Relaxed structures: I4/mmm ZrAl3(001) on Pm-3m LaZn(110)

6 cells of ZrAl3(001) on 5 of LaZn(110), with [2-10] along [1-1-2]; the film is strained by +4.6% and −1.4% in the plane and −0.8% along its normal. The learned potential PET-MAD placed the film on the substrate, for up to three pairs of terminations. DFT then relaxed up to 6 Å on each side of the interface, with the rest of the substrate held and the rest of the film rigid, and the same atoms of each slab alone.

The interface (72 Al, 25 La, 25 Zn and 24 Zr atoms), relaxed in r2SCAN+rVV10:
146
Lattice="-7.4728 5.2841 0 -3.7364 -10.5681 0 0 0 40.96" pbc="T T F"
La -7.474 -5.299 6.604
La -3.737 -5.299 6.604
La -7.474 -0.015 6.604
La -3.737 -0.015 6.604
La -7.474 5.269 6.604
Zn -5.6 -7.942 6.736
Zn -9.337 -2.658 6.736
Zn -5.6 -2.658 6.736
Zn -1.864 -2.658 6.736
Zn -5.6 2.626 6.736
Zn -9.336 -5.279 9.114
Zn -5.599 -5.279 9.114
Zn -9.336 0.005 9.114
Zn -5.599 0.005 9.114
Zn -1.863 0.005 9.114
La -7.471 -7.926 9.287
La -3.735 -7.926 9.287
La -7.471 -2.642 9.287
La -3.735 -2.642 9.287
La -7.471 2.642 9.287
Zn -5.605 -7.926 11.84
La -7.473 -5.284 11.84
La -3.736 -5.284 11.84
Zn -9.341 -2.642 11.84
Zn -5.605 -2.642 11.84
Zn -1.868 -2.642 11.84
La -7.473 0 11.84
La -3.736 0 11.84
La 0 0 11.84
Zn -5.605 2.642 11.84
Zn -9.252 -0.068 14.27
Zn -1.952 0.069 14.296
Zn -9.382 -5.299 14.426
Zn -5.528 -5.279 14.41
Zn -5.587 -0.002 14.396
La -7.552 -7.857 14.536
La -3.752 -7.931 14.54
La -7.447 -2.724 14.457
La -3.712 -2.583 14.602
La -7.519 2.563 14.62
La -3.289 -5.309 16.913
La -0.279 -0.069 16.907
La -7.33 -5.213 17.087
La -7.368 -0.658 17.173
La -3.661 0.571 17.188
Zn -5.208 -7.652 17.391
Zn -9.635 -2.971 17.372
Zn -1.879 -2.651 17.595
Zn -4.816 -2.384 17.629
Zn -6.216 2.321 17.593
Al -4.476 2.704 19.54
Al -5.38 -8.969 19.6
Al -4.689 -6.219 19.62
Al -10.054 -4.442 19.609
Al -6.556 -2.785 19.556
Al -9.361 -1.688 19.596
Al -2.593 -1.011 19.634
Al -5.513 -0.048 19.592
Al -8.434 0.937 19.614
Al -3.662 -3.642 19.659
Al -7.357 3.551 19.651
Al -7.381 -5.334 19.989
Al -6.442 1.73 21.65
Al -2.72 -5.325 21.7
Al -4.572 -1.82 21.652
Zr -7.371 -0.913 21.713
Al -0.816 -0.049 21.699
Zr -3.644 0.824 21.709
Zr -3.635 -7.971 21.792
Al -6.414 -7.117 21.761
Al -8.334 -3.543 21.759
Zr -1.768 -2.687 21.827
Zr -9.235 -6.223 21.87
Zr -5.515 -4.437 21.866
Al -5.509 -8.864 23.819
Al -4.56 -6.216 23.838
Al -10.186 -4.442 23.839
Al -3.633 -3.567 23.835
Al -6.449 -2.663 23.826
Al -9.238 -1.793 23.819
Al -2.709 -0.914 23.812
Al -5.505 -0.044 23.795
Al -8.301 0.824 23.812
Al -4.559 2.573 23.827
Al -7.375 3.475 23.836
Al -7.372 -5.331 23.863
Zr -3.637 -7.971 25.836
Zr -9.241 -6.209 25.836
Zr -5.505 -4.448 25.836
Zr -1.768 -2.687 25.836
Zr -7.373 -0.925 25.836
Zr -3.637 0.836 25.836
Al -6.439 -7.09 25.961
Al -2.703 -5.329 25.961
Al -8.307 -3.568 25.961
Al -4.571 -1.806 25.961
Al -0.834 -0.045 25.961
Al -6.439 1.716 25.961
Al -5.504 -8.85 28.074
Al -4.571 -6.209 28.089
Al -7.372 -5.327 28.074
Al -10.176 -4.447 28.089
Al -3.635 -3.566 28.074
Al -6.439 -2.686 28.089
Al -9.24 -1.804 28.074
Al -2.703 -0.925 28.089
Al -5.504 -0.043 28.074
Al -8.307 0.837 28.089
Al -4.571 2.598 28.089
Al -7.372 3.479 28.074
Al -3.634 -7.969 30.153
Al -9.239 -6.208 30.153
Al -5.502 -4.446 30.153
Al -1.766 -2.685 30.153
Al -7.371 -0.924 30.153
Al -3.634 0.838 30.153
Zr -6.437 -7.089 30.324
Zr -2.7 -5.327 30.324
Zr -8.305 -3.566 30.324
Zr -4.568 -1.805 30.324
Zr -0.832 -0.043 30.324
Zr -6.437 1.718 30.324
Al -5.506 -8.847 32.324
Al -4.572 -6.203 32.331
Al -7.374 -5.324 32.324
Al -10.177 -4.442 32.331
Al -3.637 -3.563 32.324
Al -6.44 -2.68 32.331
Al -9.242 -1.802 32.324
Al -2.704 -0.919 32.331
Al -5.506 -0.04 32.324
Al -8.308 0.842 32.331
Al -4.572 2.604 32.331
Al -7.374 3.482 32.324
Zr -6.442 -7.087 34.266
Zr -2.706 -5.326 34.266
Zr -8.31 -3.564 34.266
Zr -4.574 -1.803 34.266
Zr -0.837 -0.042 34.266
Zr -6.442 1.72 34.266
Al -3.641 -7.964 34.45
Al -9.245 -6.202 34.45
Al -5.509 -4.441 34.45
Al -1.773 -2.68 34.45
Al -7.377 -0.918 34.45
Al -3.641 0.843 34.45

The strained slab of I4/mmm ZrAl3(001) alone (72 Al and 24 Zr atoms), relaxed in r2SCAN+rVV10:
96
Lattice="-7.4728 5.2841 0 -3.7364 -10.5681 0 0 0 28" pbc="T T F"
Al -5.479 -8.863 6.63
Al -4.545 -6.221 6.619
Al -7.347 -5.34 6.63
Al -10.149 -4.459 6.619
Al -3.611 -3.579 6.63
Al -6.413 -2.698 6.619
Al -9.215 -1.817 6.63
Al -2.676 -0.937 6.619
Al -5.479 -0.056 6.63
Al -8.281 0.825 6.619
Al -4.545 2.586 6.619
Al -7.347 3.467 6.63
Zr -3.61 -7.982 8.743
Al -6.413 -7.101 8.698
Zr -9.215 -6.221 8.743
Al -2.676 -5.34 8.698
Zr -5.478 -4.459 8.743
Al -8.281 -3.579 8.698
Zr -1.742 -2.698 8.743
Al -4.544 -1.817 8.698
Zr -7.347 -0.937 8.743
Al -0.808 -0.056 8.698
Zr -3.61 0.825 8.743
Al -6.413 1.705 8.698
Al -5.478 -8.863 10.788
Al -4.544 -6.221 10.782
Al -7.347 -5.34 10.788
Al -10.149 -4.459 10.782
Al -3.61 -3.579 10.788
Al -6.412 -2.698 10.782
Al -9.215 -1.817 10.788
Al -2.676 -0.936 10.782
Al -5.478 -0.056 10.788
Al -8.281 0.825 10.782
Al -4.544 2.586 10.782
Al -7.347 3.467 10.788
Zr -3.61 -7.982 12.788
Zr -9.215 -6.22 12.788
Zr -5.478 -4.459 12.788
Zr -1.742 -2.698 12.788
Zr -7.347 -0.936 12.788
Zr -3.61 0.825 12.788
Al -6.412 -7.101 12.913
Al -2.676 -5.34 12.913
Al -8.281 -3.579 12.913
Al -4.544 -1.817 12.913
Al -0.808 -0.056 12.913
Al -6.412 1.705 12.913
Al -5.477 -8.861 15.026
Al -4.545 -6.22 15.041
Al -7.345 -5.338 15.026
Al -10.149 -4.458 15.041
Al -3.609 -3.577 15.026
Al -6.413 -2.697 15.041
Al -9.213 -1.815 15.026
Al -2.676 -0.936 15.041
Al -5.477 -0.054 15.026
Al -8.281 0.826 15.041
Al -4.545 2.587 15.041
Al -7.345 3.469 15.026
Al -3.608 -7.98 17.105
Al -9.212 -6.219 17.105
Al -5.476 -4.457 17.105
Al -1.74 -2.696 17.105
Al -7.344 -0.935 17.105
Al -3.608 0.827 17.105
Zr -6.41 -7.1 17.276
Zr -2.674 -5.338 17.276
Zr -8.278 -3.577 17.276
Zr -4.542 -1.816 17.276
Zr -0.806 -0.054 17.276
Zr -6.41 1.707 17.276
Al -5.479 -8.858 19.276
Al -4.545 -6.214 19.283
Al -7.347 -5.335 19.276
Al -10.15 -4.453 19.283
Al -3.611 -3.574 19.276
Al -6.414 -2.691 19.283
Al -9.216 -1.813 19.276
Al -2.677 -0.93 19.283
Al -5.479 -0.051 19.276
Al -8.282 0.831 19.283
Al -4.545 2.593 19.283
Al -7.347 3.471 19.276
Zr -6.416 -7.098 21.218
Zr -2.679 -5.337 21.218
Zr -8.284 -3.575 21.218
Zr -4.547 -1.814 21.218
Zr -0.811 -0.053 21.218
Zr -6.416 1.709 21.218
Al -3.614 -7.975 21.402
Al -9.219 -6.213 21.402
Al -5.482 -4.452 21.402
Al -1.746 -2.691 21.402
Al -7.351 -0.929 21.402
Al -3.614 0.832 21.402

The interface (72 Al, 25 La, 25 Zn and 24 Zr atoms), relaxed in r2SCAN+rVV10:
146
Lattice="-7.4728 5.2841 0 -3.7364 -10.5681 0 0 0 40.96" pbc="T T F"
La -7.474 -5.299 6.576
La -3.737 -5.299 6.576
La -7.474 -0.015 6.576
La -3.737 -0.015 6.576
La -7.474 5.269 6.576
Zn -5.6 -7.942 6.708
Zn -9.337 -2.658 6.708
Zn -5.6 -2.658 6.708
Zn -1.864 -2.658 6.708
Zn -5.6 2.626 6.708
Zn -9.336 -5.279 9.085
Zn -5.599 -5.279 9.085
Zn -9.336 0.005 9.085
Zn -5.599 0.005 9.085
Zn -1.863 0.005 9.085
La -7.471 -7.926 9.258
La -3.735 -7.926 9.258
La -7.471 -2.642 9.258
La -3.735 -2.642 9.258
La -7.471 2.642 9.258
Zn -5.605 -7.926 11.811
La -7.473 -5.284 11.811
La -3.736 -5.284 11.811
Zn -9.341 -2.642 11.811
Zn -5.605 -2.642 11.811
Zn -1.868 -2.642 11.811
La -7.473 0 11.811
La -3.736 0 11.811
La 0 0 11.811
Zn -5.605 2.642 11.811
La -3.692 -7.883 14.305
Zn -9.339 -5.267 14.271
Zn -5.662 -0.06 14.293
Zn -9.285 0.079 14.293
La -3.808 2.611 14.293
Zn -5.604 -5.323 14.457
Zn -1.879 0.069 14.46
La -7.486 -2.714 14.622
La -7.465 2.75 14.626
La -3.732 -2.641 14.782
Zn -5.617 -7.957 16.813
La -3.574 -10.093 16.899
La -7.632 -5.798 16.884
La -7.481 -0.018 16.921
La -3.654 -5.404 16.982
La -3.819 0.079 16.974
Zn -5.788 -2.975 17.449
Zn -1.696 -2.348 17.457
Zn -8.658 -2.749 17.694
Zn -6.292 2.705 17.694
Zr -5.614 -7.953 19.69
Zr -3.746 -2.67 19.658
Al -6.557 -1.734 19.684
Al -8.412 1.678 19.686
Al -8.407 -7.055 19.758
Al -4.731 -5.304 19.839
Zr -7.484 -4.378 19.797
Al -10.295 -3.566 19.765
Zr -9.396 -0.915 19.828
Al -2.766 -0.034 19.84
Zr -5.574 0.86 19.826
Zr -7.483 4.323 19.793
Al -4.691 -9.714 21.779
Al -3.768 -7.085 21.788
Al -6.543 -6.195 21.778
Al -9.352 -5.313 21.783
Al -2.832 -4.415 21.779
Al -5.608 -3.524 21.773
Al -8.421 -2.666 21.793
Al -1.888 -1.815 21.773
Al -4.665 -0.924 21.778
Al -7.484 -0.028 21.782
Al -3.73 1.746 21.785
Al -6.548 2.61 21.791
Zr -5.618 -7.954 23.803
Zr -7.484 -4.431 23.795
Zr -3.749 -2.67 23.802
Zr -9.352 -0.907 23.797
Zr -5.617 0.851 23.797
Zr -7.485 4.374 23.795
Al -4.685 -5.312 23.945
Al -2.812 -0.029 23.944
Al -8.417 -7.074 23.961
Al -10.29 -3.55 23.96
Al -6.552 -1.788 23.968
Al -8.418 1.731 23.967
Al -3.748 -7.074 26.036
Al -9.352 -5.312 26.036
Al -5.616 -3.551 26.036
Al -1.88 -1.789 26.036
Al -7.484 -0.028 26.036
Al -3.748 1.733 26.036
Al -4.684 -9.716 26.051
Al -6.552 -6.194 26.051
Al -2.815 -4.432 26.051
Al -8.42 -2.671 26.051
Al -4.684 -0.91 26.051
Al -6.552 2.613 26.051
Al -5.618 -7.954 28.161
Al -7.486 -4.431 28.161
Al -3.749 -2.669 28.161
Al -9.354 -0.908 28.161
Al -5.618 0.853 28.161
Al -7.486 4.376 28.161
Zr -8.421 -7.073 28.289
Zr -4.684 -5.312 28.289
Zr -10.289 -3.55 28.289
Zr -6.552 -1.789 28.289
Zr -2.816 -0.028 28.289
Zr -8.421 1.734 28.289
Al -4.688 -9.715 30.283
Al -3.755 -7.073 30.287
Al -6.556 -6.192 30.283
Al -9.36 -5.312 30.287
Al -2.819 -4.431 30.283
Al -5.624 -3.551 30.287
Al -8.424 -2.67 30.283
Al -1.887 -1.789 30.287
Al -4.688 -0.908 30.283
Al -7.492 -0.028 30.287
Al -3.755 1.733 30.287
Al -6.556 2.614 30.283
Zr -8.425 -7.073 32.299
Zr -4.689 -5.312 32.299
Zr -10.294 -3.55 32.299
Zr -6.557 -1.789 32.299
Zr -2.821 -0.027 32.299
Zr -8.425 1.734 32.299
Al -5.625 -7.954 32.402
Al -7.493 -4.431 32.402
Al -3.756 -2.67 32.402
Al -9.361 -0.908 32.402
Al -5.625 0.853 32.402
Al -7.493 4.376 32.402
Al -4.688 -9.715 34.467
Al -3.754 -7.071 34.479
Al -6.557 -6.193 34.467
Al -9.358 -5.31 34.479
Al -2.82 -4.431 34.467
Al -5.622 -3.548 34.479
Al -8.425 -2.67 34.467
Al -1.886 -1.787 34.479
Al -4.688 -0.909 34.467
Al -7.49 -0.026 34.479
Al -3.754 1.736 34.479
Al -6.557 2.614 34.467

The strained slab of I4/mmm ZrAl3(001) alone (72 Al and 24 Zr atoms), relaxed in r2SCAN+rVV10:
96
Lattice="-7.4728 5.2841 0 -3.7364 -10.5681 0 0 0 28" pbc="T T F"
Al -8.432 -7.075 6.6
Al -4.695 -5.314 6.599
Al -10.3 -3.552 6.6
Al -6.564 -1.79 6.599
Al -2.827 -0.03 6.601
Al -8.431 1.732 6.599
Zr -5.629 -7.959 6.782
Zr -7.497 -4.436 6.783
Zr -3.76 -2.675 6.782
Zr -9.365 -0.914 6.782
Zr -5.628 0.847 6.783
Zr -7.497 4.37 6.782
Al -4.691 -9.718 8.725
Al -3.758 -7.077 8.718
Al -6.559 -6.197 8.724
Al -9.362 -5.316 8.718
Al -2.822 -4.434 8.725
Al -5.625 -3.554 8.718
Al -8.427 -2.673 8.725
Al -1.889 -1.792 8.718
Al -4.692 -0.912 8.725
Al -7.494 -0.031 8.718
Al -3.758 1.73 8.717
Al -6.559 2.611 8.725
Zr -5.623 -7.961 10.723
Zr -7.49 -4.438 10.723
Zr -3.753 -2.677 10.724
Zr -9.359 -0.915 10.724
Zr -5.62 0.846 10.723
Zr -7.491 4.369 10.724
Al -8.425 -7.079 10.895
Al -4.689 -5.319 10.895
Al -10.293 -3.557 10.895
Al -6.557 -1.796 10.895
Al -2.822 -0.035 10.894
Al -8.424 1.727 10.896
Al -4.69 -9.723 12.973
Al -3.755 -7.08 12.958
Al -6.558 -6.2 12.973
Al -9.359 -5.319 12.958
Al -2.822 -4.439 12.973
Al -5.623 -3.557 12.958
Al -8.427 -2.677 12.973
Al -1.886 -1.796 12.958
Al -4.69 -0.916 12.973
Al -7.491 -0.035 12.958
Al -3.755 1.727 12.958
Al -6.558 2.607 12.973
Al -5.625 -7.96 15.083
Al -7.493 -4.437 15.083
Al -3.756 -2.676 15.083
Al -9.361 -0.915 15.083
Al -5.625 0.847 15.083
Al -7.493 4.369 15.083
Zr -8.427 -7.079 15.211
Zr -4.691 -5.318 15.211
Zr -10.296 -3.557 15.211
Zr -6.559 -1.795 15.211
Zr -2.823 -0.034 15.211
Zr -8.427 1.727 15.211
Al -4.694 -9.722 17.205
Al -3.762 -7.08 17.209
Al -6.562 -6.199 17.205
Al -9.367 -5.319 17.209
Al -2.826 -4.437 17.205
Al -5.63 -3.557 17.209
Al -8.431 -2.676 17.205
Al -1.894 -1.796 17.209
Al -4.694 -0.915 17.205
Al -7.499 -0.035 17.209
Al -3.762 1.727 17.209
Al -6.562 2.608 17.205
Zr -8.432 -7.079 19.221
Zr -4.696 -5.318 19.221
Zr -10.3 -3.557 19.221
Zr -6.564 -1.795 19.221
Zr -2.828 -0.034 19.221
Zr -8.432 1.727 19.221
Al -5.631 -7.96 19.324
Al -7.5 -4.437 19.324
Al -3.763 -2.676 19.324
Al -9.368 -0.915 19.324
Al -5.631 0.847 19.324
Al -7.5 4.369 19.324
Al -4.695 -9.722 21.389
Al -3.761 -7.078 21.401
Al -6.563 -6.199 21.389
Al -9.365 -5.316 21.401
Al -2.827 -4.438 21.389
Al -5.629 -3.555 21.401
Al -8.432 -2.676 21.389
Al -1.892 -1.793 21.401
Al -4.695 -0.915 21.389
Al -7.497 -0.032 21.401
Al -3.761 1.729 21.401
Al -6.563 2.607 21.389
